Relaxed crystal structures

Te5S (C2), relaxed in HSE06:
{"group": "C2", "cell": {"a": 7.949, "b": 4.853, "c": 11.051, "beta": 91.02}, "sites": [["S", "2a", 0, 0.187, 0], ["Te", "4c", 0.1245, 0.8841, 0.1522], ["Te", "4c", 0.8766, 0.8858, 0.3253], ["Te", "2b", 0, 0.2519, 0.5]]}

Te8S (C2), relaxed in HSE06:
{"group": "C2", "cell": {"a": 7.972, "b": 4.787, "c": 16.849, "beta": 90.81}, "sites": [["S", "2a", 0, 0.192, 0], ["Te", "4c", 0.1241, 0.885, 0.0999], ["Te", "4c", 0.8763, 0.8876, 0.2136], ["Te", "4c", 0.0007, 0.2581, 0.3285], ["Te", "4c", 0.1257, 0.8903, 0.4431]]}

Te8S (C2), relaxed in HSE06:
{"group": "C2", "cell": {"a": 13.948, "b": 4.781, "c": 9.762, "beta": 88.39}, "sites": [["S", "2a", 0, 0.192, 0], ["Te", "4c", 0.938, 0.8911, 0.1838], ["Te", "4c", 0.7422, 0.9029, 0.1416], ["Te", "4c", 0.6718, 0.2805, 0.3373], ["Te", "4c", 0.5966, 0.9132, 0.5338]]}

Si2Te3 (C2/m), relaxed in HSE06:
{"group": "C2/m", "cell": {"a": 8.572, "b": 12.303, "c": 7.489, "beta": 97.03}, "sites": [["Si", "8j", 0.1343, 0.3428, 0.0483], ["Te", "4i", 0.1964, 0.5, 0.2594], ["Te", "8j", 0.2171, 0.1728, 0.2202]]}

SiTe2 (Ibam), relaxed in HSE06:
{"group": "Ibam", "cell": {"a": 10.451, "b": 7.166, "c": 6.497}, "sites": [["Si", "4a", 0, 0, 0.25], ["Te", "8j", 0.124, 0.1975, 0]]}

Si2Te3 (P1), relaxed in HSE06:
{"group": "P1", "cell": {"a": 7.517, "b": 7.803, "c": 13.305, "alpha": 90.14, "beta": 89.54, "gamma": 75.47}, "sites": [["Si", "1a", 0, 0, 0], ["Si", "1a", 0.0023, 0.8236, 0.7398], ["Si", "1a", 0.0854, 0.6939, 0.9986], ["Si", "1a", 0.1289, 0.9184, 0.5957], ["Si", "1a", 0.3831, 0.8923, 0.1605], ["Si", "1a", 0.5081, 0.8176, 0.4212], ["Si", "1a", 0.6224, 0.9281, 0.5632], ["Si", "1a", 0.6998, 0.7991, 0.1617], ["Te", "1a", 0.2443, 0.603, 0.8338], ["Te", "1a", 0.2853, 0.6052, 0.1489], ["Te", "1a", 0.2911, 0.0981, 0.0153], ["Te", "1a", 0.2995, 0.6464, 0.5004], ["Te", "1a", 0.3197, 0.0695, 0.3206], ["Te", "1a", 0.3295, 0.1246, 0.6363], ["Te", "1a", 0.7662, 0.6224, 0.3216], ["Te", "1a", 0.7756, 0.6673, 0.6692], ["Te", "1a", 0.7971, 0.5921, 0.0153], ["Te", "1a", 0.8, 0.0847, 0.1528], ["Te", "1a", 0.8412, 0.1143, 0.5189], ["Te", "1a", 0.8496, 0.1025, 0.836]]}

Si2Te3 (C2/m), relaxed in r2SCAN:
{"group": "C2/m", "cell": {"a": 8.414, "b": 12.392, "c": 7.366, "beta": 105.75}, "sites": [["Si", "8j", 0.1435, 0.3442, 0.0509], ["Te", "4i", 0.2436, 0.5, 0.2724], ["Te", "8j", 0.2447, 0.1741, 0.2334]]}

Si2Te3 (Cm), relaxed in HSE06:
{"group": "Cm", "cell": {"a": 7.374, "b": 14.787, "c": 7.814, "beta": 85.12}, "sites": [["Si", "4b", 0.932, 0.395, 0.05], ["Si", "4b", 0.0931, 0.2673, 0.9493], ["Te", "2a", 0.0795, 0.5, 0.2489], ["Te", "2a", 0.8691, 0.5, 0.8095], ["Te", "4b", 0.1547, 0.1753, 0.2076], ["Te", "4b", 0.3737, 0.2992, 0.7534]]}

Si2Te3 (C2/c), relaxed in HSE06:
{"group": "C2/c", "cell": {"a": 14.755, "b": 7.388, "c": 6.899, "beta": 94.65}, "sites": [["Si", "8f", 0.0646, 0.9277, 0.0709], ["Te", "4e", 0, 0.6673, 0.25], ["Te", "8f", 0.1556, 0.1486, 0.2921]]}

Si2Te3 (P6122), relaxed in HSE06:
{"group": "P6_122", "cell": {"a": 8.181, "c": 19.851}, "sites": [["Si", "12c", 0.199, 0.0857, 0.9232], ["Te", "6a", 0.3887, 0, 0], ["Te", "12c", 0.1498, 0.3402, -0.0251]]}
